Relaxed surfaces of Al2Ti7O15 (C2/m)

Miller indices refer to the conventional cell with roughly a = 17.7 Å, b = 3.0 Å, c = 9.4 Å, beta = 98.7°. A slab's termination, or an adsorbate's site, needn't be the most stable one. Unless it was free, the lattice is the bulk crystal's, which may come from another functional.

A (11-2) slab (10 Al, 75 O and 35 Ti atoms, net moment 12 μB), relaxed in r2SCAN with the first 49 atoms held:
120
Lattice="9.1503 0 0 -2.3473 10.9028 0 0 0 28.2329" pbc="T T F"
Al 0.375 10.473 11.59
O 5.61 6.019 11.768
Ti 7.626 6.56 11.829
O 2.124 4.772 11.851
O 0.359 7.062 11.888
Ti 8.188 3.024 12.313
O 3.121 7.324 12.26
O 7.014 8.476 12.313
O 1.757 9.627 12.366
O 4.519 9.889 12.738
O 5.102 1.276 12.774
Ti 6.402 10.391 12.796
O 1.615 0.029 12.857
Al 4.503 6.478 13.035
O 2.73 2.6 13.277
O 8.337 1.336 13.359
Ti 4.847 3.143 13.356
O 6.629 3.604 13.42
Ti 1.384 7.85 13.365
O 0.114 3.956 13.713
Ti 1.897 4.417 13.778
O 7.558 6.224 13.774
Ti 3.013 10.613 13.768
O 4.014 4.96 13.856
Al 2.241 1.082 14.098
O 5.129 7.531 14.276
Ti 7.145 8.072 14.337
O 1.642 6.284 14.359
O -0.122 8.574 14.396
Ti 7.706 4.536 14.821
O 2.639 8.836 14.767
O 6.533 9.988 14.821
O 3.623 0.236 14.874
O 6.385 0.498 15.246
Ti 8.268 1 15.304
O 4.62 2.788 15.282
O 1.134 1.541 15.365
Al 4.022 7.99 15.543
O 2.249 4.112 15.785
O 7.855 2.848 15.867
Ti 4.366 4.655 15.864
O 6.148 5.116 15.928
Ti 0.903 9.362 15.873
O -0.367 5.468 16.221
Ti 4.879 1.222 16.276
Ti 1.416 5.929 16.285
O 7.076 7.737 16.282
O 3.532 6.472 16.364
Al 1.76 2.594 16.606
O 3.163 6.46 7.464
O 3.954 9.323 7.726
O 1.524 10.629 8.296
O 7.429 1.084 8.444
Ti 5.843 0.026 8.487
Ti 2.45 5.137 8.568
Ti 3.795 7.743 8.621
O 1.236 0.985 8.689
Ti 3.081 1.458 8.839
O 5.128 1.972 8.799
O -0.725 3.407 8.78
Al 0.821 9.069 8.902
Al 6.76 2.796 8.969
O 2.686 3.338 9.125
O 6.2 4.508 9.231
O 0.76 5.741 9.176
Ti -0.993 5.15 9.495
Ti -0.189 1.353 9.65
O 2.236 8.179 9.734
O 3.714 5.895 9.847
O 7.484 6.951 9.854
O 5.08 8.385 10.071
O -0.26 9.462 10.274
O 3.354 10.669 10.324
Ti 6.928 8.751 10.428
Al 5.064 4.957 10.485
O 3.222 1.09 10.787
O 7.035 2.263 10.764
Ti 1.89 6.336 10.795
O 6.497 10.731 10.776
Ti 5.239 1.61 10.874
O 0.597 2.452 11.078
Ti 2.388 2.96 11.163
Ti 3.568 9.006 11.238
O 4.479 3.466 11.324
O -1.007 4.736 11.299
O 4.669 9.01 16.821
O 1.121 7.793 16.859
Ti 6.71 9.605 16.91
O -0.574 10.02 16.916
Ti 7.209 6.138 17.245
O 8.381 0.597 17.306
O 3.132 1.715 17.334
O 2.203 10.339 17.275
O 5.895 2.065 17.715
Ti 7.822 2.426 17.8
O 0.636 3.069 17.854
O 4.026 4.246 17.94
Al 3.548 9.472 18.143
Ti 3.693 6.09 18.295
O 7.665 4.442 18.432
O 1.585 5.679 18.422
O 5.608 6.526 18.373
Ti 2.732 0.181 18.686
O -0.738 6.948 18.736
Ti 1.036 7.724 18.719
O 2.995 7.876 18.829
Ti 4.604 2.674 18.938
Al 0.373 4.468 18.88
O 6.619 9.148 18.924
Ti 8.358 0.243 19.225
O 4.355 10.434 19.322
O 1.162 0.496 19.353
O 0.706 9.311 19.383
Ti 6.781 7.417 19.522
O 7.919 2.045 19.635
O 3.816 1.255 19.731
O 5.577 3.468 20.204
Ti 7.26 4.347 20.336
O -0.086 4.381 20.553
O 6.789 6.021 20.813

A (51-2) slab (10 Al, 75 O and 35 Ti atoms, net moment 16 μB), relaxed in r2SCAN:
120
Lattice="11.1526 0 0 5.0849 10.5223 0 0 0 25.9865" pbc="T T F"
O 7.223 10.253 7.347
O 8.513 2.053 7.437
O 5.28 8.45 8.121
O 6.083 0.71 8.21
Ti 10.161 1.951 8.217
Ti 6.967 2.302 8.449
O 12.156 2.304 8.389
O 13.813 7.42 8.416
Ti 7.104 8.846 8.465
Al 2.077 0.952 8.585
O 7.712 4.24 8.728
O 5.354 3.46 8.819
Ti 14.868 8.923 8.906
O 9.102 9.113 8.905
O 10.324 0.286 8.983
O 11.979 5.242 9.17
Ti 10.955 9.677 9.202
Ti 6.273 5.286 9.283
Al 10.524 6.302 9.324
O 7.242 7.012 9.325
O 3.514 1.345 9.492
Ti 13.768 5.977 9.455
O 10.117 3.212 9.64
O 13.013 9.781 9.59
O 4.544 5.938 9.816
O 6.773 10.103 9.875
Al 4.197 2.857 10.005
Ti 12.021 3.425 10.085
O 11.221 7.777 10.054
O 7.572 2.045 10.186
O 2.812 3.968 10.32
Ti 8.549 3.802 10.479
Ti 8.764 10.104 10.608
O 9.396 5.696 10.653
O 4.278 8.761 10.676
Ti 11.089 0.119 10.897
O 10.703 10.516 10.929
Ti 7.63 0.288 11.101
O 6.829 4.863 11.112
O 0.932 1.814 11.158
Ti 7.709 6.798 11.191
O 13.457 6.574 11.263
Ti 4.322 7.047 11.483
O 5.026 2.716 11.568
Al 12.044 7.644 11.593
O 8.699 8.429 11.591
O 9.44 0.68 11.693
O 11.67 4.502 11.748
O 6.164 7.371 12.096
O 3.278 0.666 12.25
O 12.772 9.106 12.224
O 9.048 3.41 12.35
Al 5.681 4.15 12.304
Ti 2.361 4.605 12.311
Ti 10.062 5.06 12.532
O 4.324 5.281 12.587
O 5.782 10.099 12.631
Ti 5.158 0.919 12.656
O 10.96 6.987 12.846
Ti 1.579 1.329 12.993
O 7.156 1.329 12.993
O 8.436 6.194 13.141
Ti 9.154 1.74 13.33
O 2.462 3.082 13.356
O 3.919 7.9 13.4
Ti 9.334 8.121 13.455
O 10.348 9.771 13.637
O 11.034 1.992 13.737
Ti 5.883 8.576 13.675
Al 13.715 9.031 13.682
O 6.624 4.075 13.763
O 13.232 5.81 13.89
O 7.726 8.679 14.239
O 4.872 1.978 14.294
O 10.698 4.752 14.396
Al 7.353 5.537 14.394
O 14.37 10.465 14.418
Ti 3.922 6.134 14.504
O 5.94 6.607 14.723
O 2.227 0.845 14.828
Ti 11.687 6.383 14.796
Ti 6.682 2.371 14.886
O 12.567 8.318 14.875
Ti 3.223 2.54 15.09
O 8.694 2.665 15.058
O 3.966 4.42 15.311
O 10 7.485 15.334
Ti 10.632 3.077 15.378
Ti 10.847 9.379 15.507
O 5.432 9.213 15.666
O 6.739 0.614 15.8
O 8.176 5.404 15.933
Ti 7.375 9.756 15.902
Al 15.199 10.324 15.982
O 12.623 3.078 16.112
O 3.7 7.243 16.171
O 9.279 9.969 16.346
O 6.383 3.4 16.397
O 10.797 1.313 16.494
Ti 5.629 7.204 16.532
O 12.154 6.169 16.662
Al 8.873 6.879 16.662
Ti 13.124 7.895 16.703
Ti 8.442 3.504 16.785
O 7.418 7.939 16.817
O 3.988 2.373 17.004
O 10.295 4.068 17.081
Ti 4.529 4.258 17.08
O 14.043 9.721 17.167
O 11.684 8.941 17.258
Al 1.082 1.706 17.402
Ti 7.345 0.357 17.537
Ti 12.293 4.335 17.522
O 2.155 0.354 17.597
O 5.584 5.761 17.57
Ti 4.15 0.708 17.769
O 8.229 1.949 17.777
O 2.964 4.731 17.866
O 5.798 0.606 18.55
O 12.173 2.928 18.639

A (111) slab (8 Al, 60 O and 28 Ti atoms, net moment 10 μB), relaxed in r2SCAN with the first 39 atoms held:
96
Lattice="9.1503 0 0 -0.9035 9.856 0 0 0 26.4991" pbc="T T F"
Ti 3.341 0.719 11.098
O 8.396 7.967 11.25
O 3.682 6.1 11.388
Ti -0.08 3.591 11.475
Al 2.3 7.239 11.533
O 5.457 1.01 11.563
O 6.444 5.985 11.829
Ti 0 0 11.862
O 1.803 3.871 11.896
Al 5.947 2.617 12.191
Ti 8.327 6.265 12.25
O 2.789 8.846 12.162
O 4.564 3.756 12.336
O -0.149 1.889 12.475
Ti 4.906 9.137 12.627
O 1.193 6.568 12.702
O 3.086 1.482 12.899
Ti 4.938 5.666 13.047
O 6.689 9.385 13.02
O 8.458 4.459 13.25
Ti 2.828 3.252 13.452
O 0.173 9.389 13.479
O 4.679 7.437 13.6
O 6.573 2.35 13.797
Ti 1.956 9.638 13.872
O 7.914 7.029 14.024
Ti 8.589 2.653 14.249
O 3.201 5.162 14.163
O 4.976 0.072 14.337
Al 1.819 6.301 14.308
O 5.963 5.048 14.603
Ti 7.766 8.918 14.637
O 1.322 2.933 14.67
O 2.308 7.908 14.936
Al 5.466 1.68 14.966
Ti 7.846 5.327 15.024
O 4.083 2.818 15.111
O 8.52 0.952 15.25
Ti 4.425 8.199 15.401
O 4.089 3.418 7.343
O 2.1 1.498 8.006
O 0.302 6.4 8.082
O 7.77 4.16 8.234
Ti 3.792 5.025 8.185
Ti 3.818 1.908 8.353
O -0.359 9.15 8.406
O 4.228 6.896 8.496
O 5.92 1.977 8.756
Ti 0.201 4.741 8.866
O 4.276 0.077 9.085
Ti 0.693 1.046 9.147
O 2.198 4.703 9.077
O 7.044 7.054 9.205
Al 6.57 3.531 9.296
Ti -0.236 7.639 9.289
Al 3.416 8.209 9.284
O 5.228 4.724 9.546
O 0.333 2.818 9.728
Ti 6.306 0.481 9.841
O 1.851 7.703 9.92
O 3.574 2.452 10.123
Ti 5.655 6.616 10.089
O 8.098 0.462 10.163
O -0.206 5.404 10.544
O 4.878 8.394 10.517
O 1.563 0.452 10.684
Ti 3.34 4.256 10.694
O 7.064 3.254 10.993
O 0.693 5.674 15.511
O 2.571 0.539 15.667
O 6.192 8.551 15.809
Ti 4.426 4.653 15.919
O 7.973 3.5 15.979
O 4.244 6.511 16.26
Ti 2.219 2.232 16.41
O -0.319 8.483 16.418
O 6.087 1.399 16.587
Ti 1.505 8.576 16.585
O 7.395 6.192 16.719
O 2.556 4.219 16.946
Ti 8.124 1.509 16.988
Al 1.226 5.424 17.205
O 3.524 8.996 17.177
O 0.751 2.011 17.367
Ti 7.051 8.119 17.399
Ti 7.528 4.52 17.541
O 5.668 4.099 17.65
O 1.917 6.996 17.68
Al 4.919 0.772 17.787
O 3.598 1.988 17.826
O 8.034 0 18.02
Ti 3.929 6.979 18.117
Ti 3.949 3.944 18.336
O -0.007 4.808 18.284
O 5.67 7.499 18.45
O 3.671 5.5 19.227

A (312) slab (10 Al, 75 O and 35 Ti atoms, net moment 16 μB), relaxed in r2SCAN:
120
Lattice="10.0669 0 0 1.3661 11.0686 0 0 0 26.5674" pbc="T T F"
O 1.874 10.316 7.466
O 9.459 4.38 7.836
O 2.721 1.01 7.923
O 4.434 3.211 8.169
O 1.343 6.489 8.383
O 8.446 9.908 8.448
Ti 3.448 10.352 8.442
Ti 10.339 10.377 8.36
Al 6.986 10.966 8.481
O 6.658 4.93 8.582
O 8.681 1.122 8.706
Ti 9.378 2.926 8.834
Al 9.868 5.815 8.807
Ti 2.853 2.533 8.877
O 3.348 8.46 8.912
Ti 5.941 3.309 9.114
O 8.563 7.006 9.096
O 5.56 10.146 9.161
O 0.951 2.448 9.376
Ti 2.831 6.611 9.376
O 6.025 1.279 9.621
Ti 6.662 6.415 9.61
O 10.678 9.11 9.717
O 2.592 4.526 9.834
Ti 8.804 8.664 10.122
O 2.747 10.799 10.066
O 8.018 3.103 10.179
O 4.74 6.288 10.164
O 9.973 4.985 10.433
O 3.205 1.75 10.518
Ti 7.882 1.034 10.626
Ti 2.331 8.885 10.613
O 6.833 8.213 10.728
Al 5.604 9.514 10.798
O 5.371 3.587 10.882
Ti 1.281 1.454 11.126
O 1.975 6.917 11.103
O 8.593 10.314 11.199
Al 8.555 4.414 11.281
O 7.243 5.616 11.319
Ti 4.906 1.705 11.353
Ti 1.783 4.898 11.409
O 4.155 8.835 11.541
O 9.501 0.938 11.559
Ti 5.178 5.296 11.736
O 9.339 7.613 11.821
O 6.025 10.832 11.97
O 1.202 3.168 12.068
O 6.743 1.58 12.317
O 1.482 9.328 12.377
O 3.454 4.841 12.495
Ti 7.588 7.33 12.495
O 1.857 0.451 12.717
Ti 0.978 7.497 12.741
O 8.612 3.687 12.848
O 5.545 6.852 13.016
Ti 7.942 10.684 12.984
O 4.122 2.15 13.131
Al 4.288 8.135 13.136
Ti 0 0 13.284
O 0.683 5.534 13.284
Al 7.146 2.933 13.431
O 7.311 8.918 13.437
Ti 3.491 0.385 13.583
O 5.888 4.216 13.551
O 2.821 7.381 13.719
Ti 10.455 3.571 13.826
O 9.576 10.618 13.85
Ti 3.845 3.738 14.072
O 7.979 6.227 14.072
O 9.951 1.74 14.19
O 4.69 9.489 14.25
O 10.231 7.901 14.5
O 5.408 0.237 14.597
O 2.094 3.456 14.747
Ti 6.255 5.773 14.831
O 7.278 2.233 15.027
O 1.932 10.131 15.008
O 4.19 5.452 15.248
Ti 9.65 6.17 15.158
Ti 6.527 9.363 15.215
Al 2.878 6.654 15.287
O 2.84 0.754 15.368
Ti 10.152 9.615 15.441
O 9.458 4.151 15.464
O 6.062 7.481 15.685
Al 5.829 1.555 15.769
O 4.6 2.856 15.839
Ti 3.551 10.035 15.941
Ti 9.102 2.183 15.954
O 8.228 9.318 16.049
O 1.46 6.083 16.135
Ti 2.629 2.404 16.445
O 6.693 4.781 16.403
O 3.415 7.966 16.389
O 8.686 0.269 16.501
O 8.841 6.543 16.734
O 0.755 1.959 16.85
O 5.408 9.789 16.946
Ti 4.771 4.654 16.957
Ti 8.602 4.457 17.191
O 10.482 8.62 17.192
O 5.873 0.923 17.406
O 2.87 4.063 17.472
Ti 5.492 7.759 17.454
O 8.085 2.608 17.655
Ti 2.055 8.143 17.733
Ti 8.58 8.536 17.691
Al 1.565 5.253 17.76
O 2.752 9.947 17.861
O 4.775 6.139 17.985
Al 4.447 0.103 18.086
Ti 7.985 0.717 18.126
O 2.987 1.161 18.119
Ti 1.094 0.692 18.208
O 10.09 4.58 18.185
O 6.999 7.858 18.399
O 8.712 10.058 18.644
O 1.974 6.688 18.731
O 9.559 0.753 19.102

A (510) slab (10 Al, 75 O and 35 Ti atoms, net moment 10 μB), relaxed in r2SCAN:
120
Lattice="9.4419 0 0 1.342 11.6092 0 0 0 25.9015" pbc="T T F"
Ti 1.441 11.192 7.819
Al 7.592 3.784 7.852
O 4.426 1.102 8.099
O 1.313 5.819 8.099
Ti 5.349 6.5 8.071
O 8.128 0.727 8.22
O 1.445 0.725 8.322
O 2.548 3.245 8.289
O 9.145 7.957 8.334
O 7.594 10.403 8.256
O 4.529 10.162 8.379
Ti 4.308 3.021 8.502
O 9.199 3.308 8.5
O 4.646 4.857 8.487
O 7.233 5.434 8.461
O 3.698 7.482 8.457
O 1.681 9.544 8.518
Ti 6.256 0.527 8.609
Ti 1.611 7.569 8.613
O 6.367 2.701 8.653
O 6.238 8.017 8.656
Al 3.064 0.209 8.814
Ti 1.257 4.317 9.096
Ti 7.902 8.781 9.236
Ti 9.445 1.504 9.627
Ti 4.678 8.876 9.574
Al 7.739 5.629 10.141
O 6.104 0.612 10.445
O 4.299 3.022 10.42
O 1.414 7.713 10.426
O 2.556 5.214 10.458
Ti 4.435 5.201 10.505
O 3.157 0.508 10.564
O 9.392 5.073 10.612
Ti 1.403 9.799 10.577
O 8.861 9.79 10.577
O 1.341 2.725 10.667
O 7.717 7.279 10.727
O 6.035 9.729 10.732
Ti 6.379 2.592 10.762
O 3.348 9.634 10.797
O 8.197 2.521 10.881
O 0.093 0.166 10.988
O 6.401 4.692 10.951
O 4.684 7.096 11.014
Al 2.926 2.121 11.17
Ti 1.337 6.241 11.618
Ti 7.485 10.744 11.754
Ti 4.641 10.577 11.951
Ti 9.454 3.372 12.1
Al 7.739 7.532 12.443
O 4.359 4.993 12.645
O 1.261 9.651 12.628
O 6.035 2.583 12.746
Ti 4.501 7.18 12.829
O 7.476 0.063 12.866
O 3.135 2.428 12.874
O 1.406 4.618 12.941
O 2.607 7.073 12.883
Ti 0 0 12.951
O 4.721 0 12.951
O 8.177 4.536 13.019
O 9.378 6.991 12.961
O 7.648 9.181 13.027
O 3.307 11.546 13.035
Ti 6.283 4.429 13.073
O 4.749 9.026 13.155
O 9.523 1.959 13.274
O 6.424 6.616 13.256
Al 3.045 4.077 13.459
Ti 1.33 8.238 13.802
Ti 6.143 1.033 13.95
Ti 3.299 0.865 14.147
Ti 9.447 5.369 14.284
Al 7.858 9.488 14.732
O 6.1 4.513 14.887
O 10.691 11.444 14.913
O 4.383 6.917 14.95
O 2.587 9.088 15.021
O 7.436 1.975 15.105
Ti 4.405 9.017 15.139
O 4.749 1.881 15.169
O 3.067 4.33 15.174
O 9.442 8.884 15.234
O 1.923 1.819 15.324
Ti 9.381 1.81 15.324
O 1.392 6.536 15.289
O 7.627 11.101 15.338
Ti 6.349 6.408 15.397
O 8.228 6.395 15.444
O 9.37 3.896 15.475
O 6.484 8.587 15.481
O 4.679 10.997 15.456
Al 3.045 5.98 15.76
Ti 6.106 2.733 16.328
Ti 1.338 10.105 16.274
Ti 2.881 2.828 16.665
Ti 9.527 7.292 16.806
Al 7.72 11.4 17.087
O 4.546 3.592 17.246
O 4.417 8.909 17.248
Ti 9.173 4.04 17.288
Ti 4.528 11.083 17.293
O 9.103 2.065 17.383
O 7.086 4.127 17.444
O 3.55 6.175 17.441
O 6.138 6.752 17.414
O 1.584 8.301 17.402
Ti 6.476 8.589 17.399
O 6.255 1.447 17.522
O 3.19 1.207 17.645
O 1.639 3.652 17.568
O 8.236 8.364 17.613
O 9.339 10.884 17.579
O 2.656 10.883 17.682
Ti 5.435 5.109 17.831
O 9.471 5.79 17.802
O 6.358 10.507 17.803
Al 3.192 7.825 18.049
Ti 9.343 0.417 18.083

A (112) slab (10 Al, 75 O and 35 Ti atoms, net moment 12 μB), relaxed in r2SCAN:
120
Lattice="9.1503 0 0 -0.4222 11.1446 0 0 0 26.6763" pbc="T T F"
O 4.575 5.869 7.319
O 5.623 8.555 7.364
O 1.173 1.357 7.489
O 2.654 3.745 7.46
O 7.963 10.437 7.47
Al 4.608 0.476 7.676
Ti 4.339 4.146 7.987
Ti 0.545 10.736 8.138
Ti 4.562 7.38 8.295
Ti 6.433 9.947 8.253
O 4.778 2.143 8.375
Ti 1.275 2.914 8.41
O 6.394 4.143 8.39
O 8.321 6.482 8.413
O 2.741 10.84 8.385
O 0.803 8.844 8.55
Ti 6.8 2.358 9.111
Ti 0.795 6.933 9.06
O 8.625 2.495 9.246
Al 7.063 5.583 9.192
O 2.87 6.969 9.215
O 6.575 0.401 9.448
O 0.96 4.808 9.498
O 4.666 9.142 9.648
O 5.659 6.674 9.712
O 4.032 4.364 9.82
O 2.096 2.211 9.912
O 7.349 9.013 9.876
Al 3.254 10.174 9.93
O 0.147 11.052 9.882
Ti 3.933 2.441 10.325
Ti 0.126 9.106 10.428
Ti 3.816 6.041 10.729
O 7.592 4.98 10.792
O 4.203 0.469 10.909
Ti 0.419 1.656 10.896
O 5.991 2.656 10.875
O 0.283 7.119 10.946
O 2.114 9.319 10.95
Ti 5.963 8.454 10.965
Ti 0.458 5.106 11.213
Ti 6.303 0.666 11.349
Al 6.481 4.126 11.833
O 8.062 0.826 11.917
O 0.34 3.302 11.927
O 2.321 5.336 11.878
O 4.173 7.619 11.953
O 5.724 9.951 12.033
O 3.557 2.767 12.248
O 1.54 0.72 12.303
O 5.051 5.109 12.272
O 6.825 7.381 12.34
Al 2.791 8.686 12.436
O -0.328 9.428 12.356
Ti 3.335 0.875 12.724
Ti 8.811 7.541 12.826
Ti 3.312 4.381 13.164
Ti 0 0 13.338
O 5.457 1.038 13.267
O 7.071 3.418 13.316
O -0.211 5.572 13.338
O 1.657 7.726 13.36
O 3.271 10.107 13.409
Ti 5.416 6.764 13.513
Ti -0.083 3.603 13.85
Ti 5.393 10.27 13.952
Al 5.937 2.458 14.241
O 9.056 1.717 14.32
O 1.903 3.763 14.336
O 3.678 6.036 14.404
O 5.171 8.378 14.428
O 7.189 10.425 14.374
O 3.004 1.194 14.644
O 4.555 3.525 14.723
O 8.388 7.843 14.749
O 6.408 5.808 14.798
Al 2.248 7.019 14.844
O 0.666 10.319 14.76
Ti 2.426 10.479 15.327
Ti 8.27 6.038 15.464
O 6.614 1.826 15.726
Ti 2.765 2.691 15.711
O 8.445 4.025 15.73
O 2.738 8.489 15.801
Ti 8.31 9.488 15.78
O 4.525 10.676 15.767
Ti 4.912 5.104 15.948
O 1.136 6.165 15.884
Ti 8.602 2.038 16.249
Ti 4.795 8.704 16.352
Al 5.475 0.971 16.746
O 8.581 0.092 16.794
O 1.379 2.132 16.8
O 6.632 8.934 16.764
O 4.697 6.781 16.856
O 4.062 2.002 17.028
O 3.069 4.47 16.964
O 7.768 6.337 17.179
O 2.153 10.744 17.228
O 0.103 8.649 17.43
O 5.858 4.175 17.461
Al 1.665 5.562 17.484
Ti 7.933 4.212 17.616
Ti 1.928 8.787 17.566
O 7.925 2.3 18.126
O 5.987 0.305 18.291
O 0.407 4.662 18.263
O 2.334 7.001 18.286
Ti 7.454 8.231 18.267
O 3.95 9.002 18.302
Ti 2.295 1.198 18.423
Ti 4.166 3.765 18.381
Ti 8.183 0.408 18.538
Ti 4.389 6.999 18.689
Al 4.12 10.668 19.001
O 0.765 0.708 19.206
O 6.074 7.4 19.216
O 7.555 9.787 19.187
O 3.106 2.589 19.312
O 4.153 5.275 19.357

A (31-1) slab (8 Al, 60 O and 28 Ti atoms, net moment 12 μB), relaxed in r2SCAN with the first 38 atoms held:
96
Lattice="9.8973 0 0 2.6151 9.7213 0 0 0 25.0003" pbc="T T F"
Al 10.503 8.606 10.605
O 3.675 1.87 10.761
Ti 8.094 2.221 10.791
Ti 8.697 5.703 10.779
O 5.245 4.186 10.92
O 6.829 6.557 11.051
Ti 3.916 8.492 11.214
Ti 1.78 2.239 11.251
Ti 2.258 5.708 11.287
O 9.243 7.643 11.45
O 8.212 0.292 11.581
Ti 5.363 2.257 11.71
O 9.782 2.609 11.74
Ti 7.375 8.497 11.722
Al 5.569 5.594 11.896
O 2.343 4.007 11.99
O 4.012 6.474 12.05
O 5.589 8.735 12.231
O 5.47 0.456 12.449
O 7.173 2.799 12.551
O 8.877 5.143 12.652
O 11.373 6.585 12.871
O 2.106 1.591 13.112
O 3.052 8.846 13.051
Al 8.778 0.004 13.205
O 4.565 2.989 13.362
Ti 8.984 3.341 13.391
Ti 9.587 6.822 13.38
O 6.135 5.306 13.52
O 7.719 7.676 13.651
Ti 4.806 9.611 13.815
Ti 2.67 3.359 13.851
Ti 3.148 6.828 13.887
O 10.133 8.763 14.051
O 9.102 1.412 14.182
Ti 6.253 3.377 14.311
O 10.672 3.729 14.34
Ti 8.265 9.617 14.322
O 7.218 2.865 7.587
O 5.429 0.63 7.707
O 9.603 4.378 7.702
O 11.219 6.566 7.934
Al 9.643 7.455 7.904
O 2.874 9.088 7.979
O 2.555 0.831 8.12
Ti 7.803 4.417 8.234
Ti 6.996 1.15 8.389
O 4.274 3.046 8.364
O 6.032 5.398 8.483
Ti 11.097 4.656 8.687
Ti 2.878 7.473 8.709
Ti 0.822 1.019 8.777
Ti 4.11 1.346 8.846
O 8.386 6.486 8.781
O 10.003 8.887 8.945
O 8.885 1.5 9.149
Al 4.674 4.476 9.236
Ti 6.502 7.224 9.2
O 1.401 2.914 9.365
O 3.112 5.37 9.355
O 4.635 7.606 9.551
O 7.094 8.903 9.939
O 6.28 1.676 9.996
O 7.976 4.007 10.046
O 10.482 5.386 10.296
O 1.16 0.494 10.539
O 2.137 7.721 10.49
Al 6.514 6.681 14.53
O 3.224 5.119 14.562
O 4.952 7.582 14.645
O 3.876 0.226 14.824
O 6.362 1.59 15.065
O 8.091 3.96 15.096
O 9.777 6.286 15.18
O 2.399 7.729 15.567
O 1.327 0.261 15.81
O 2.999 2.703 15.822
Al 9.649 1.167 15.895
O 5.35 4.135 15.928
Ti 10.47 8.032 15.861
Ti 10.111 4.323 16.059
O 6.99 6.383 16.187
O 8.628 8.764 16.318
Ti 3.253 0.933 16.426
Ti 3.443 4.602 16.355
Ti 4.199 7.85 16.417
O 8.301 0.234 16.647
O 9.901 2.67 16.724
Ti 7.095 4.329 16.654
Ti 6.58 1.157 16.872
O 1.729 4.903 16.935
O 4.131 6.249 17.149
Al 7.348 7.812 17.216
O 5.773 8.713 17.17
O 4.765 1.153 17.395
O 7.095 2.724 17.598

A (11-1) slab (8 Al, 60 O and 28 Ti atoms, net moment 8 μB), relaxed in r2SCAN with the first 38 atoms held:
96
Lattice="9.1503 0 0 -1.866 9.7198 0 0 0 26.589" pbc="T T F"
Ti 5.328 0.66 11.207
O 3.602 4.982 11.226
O 7.111 1.088 11.388
Al 0.856 8.197 11.392
O 7.495 6.081 11.575
O 0.596 1.353 11.762
Al 4.984 3.964 11.757
Ti 2.378 1.782 11.943
O 2.239 7.179 11.923
O 4.495 2.286 12.159
O 5 7.336 12.35
O 8.039 3.529 12.406
Ti 1.865 5.205 12.43
Ti 6.883 7.807 12.536
O -0.251 8.313 12.734
Ti 8.188 1.628 12.981
O 2.124 3.436 12.986
O 3.235 9.539 12.976
O 5.61 4.661 13.228
Ti 7.626 5.168 13.426
Ti 3.494 7.77 13.532
O 0.359 5.638 13.613
O 6.47 9.446 13.557
O 2.73 0.969 13.804
Ti 4.847 1.473 14.02
O 3.121 5.796 14.04
O 6.629 1.902 14.201
Al 0.375 9.01 14.205
O 7.014 6.894 14.388
O 0.114 2.167 14.575
Al 4.503 4.778 14.57
O 1.757 7.993 14.736
Ti 1.897 2.595 14.756
O 4.014 3.1 14.972
O 7.558 4.342 15.219
Ti 1.384 6.019 15.243
O 4.519 8.15 15.163
Ti 6.402 8.62 15.349
O 4.225 7.739 7.166
O 4.059 4.256 8.241
Ti 4.328 6.225 8.151
O 1.886 8.935 8.165
Al 1.137 7.329 8.387
Ti 3.936 9.095 8.422
O 7.481 0.101 8.649
O 1.127 0.567 8.974
O 2.482 6.253 8.971
Ti 2.912 0.669 9.104
O 4.991 1.279 9.124
O 8.011 5.278 9.111
Al 4.769 3.002 9.204
O 5.636 6.562 9.464
O 8.549 2.561 9.593
Ti 2.382 4.426 9.709
Ti 8.667 0.642 9.905
Ti 7.448 6.827 9.926
O 0.194 7.562 9.888
O 2.975 2.619 9.977
O 5.951 3.693 10.335
O 3.683 8.735 10.304
Ti 8.116 3.997 10.444
Ti 3.96 6.92 10.56
O 6.984 8.62 10.765
O 0.849 4.677 10.873
O 3.215 0.157 11.005
O -0.734 9.162 15.566
Ti 7.728 2.509 15.73
O 4.623 0.59 15.807
O 1.642 4.244 15.812
O 5.117 5.438 16.091
Ti 7.054 5.989 16.195
O 7.826 0.594 16.274
O -0.156 6.411 16.471
Ti 3.042 8.583 16.617
Ti 4.291 2.296 16.72
O 2.311 1.748 16.827
O 6.098 2.678 17.011
O 2.689 6.617 16.955
Al 1.728 0.048 17.139
O 6.505 7.757 17.134
O -0.2 2.925 17.337
Ti 1.604 3.625 17.579
Al 4.054 5.583 17.558
O 1.231 8.683 17.57
O 3.541 3.866 17.762
O 4.163 8.969 17.893
Ti 7.821 0.102 18.047
O 7.159 5.001 18.064
Ti 0.707 6.814 18.066
O 0.453 0.074 18.328
Ti 7.38 3.132 18.29
O 1.208 5.061 18.593
Ti 6.683 6.677 18.703
O 4.931 6.242 18.923
O 7.344 1.507 19.15
O -0.635 7.102 19.19
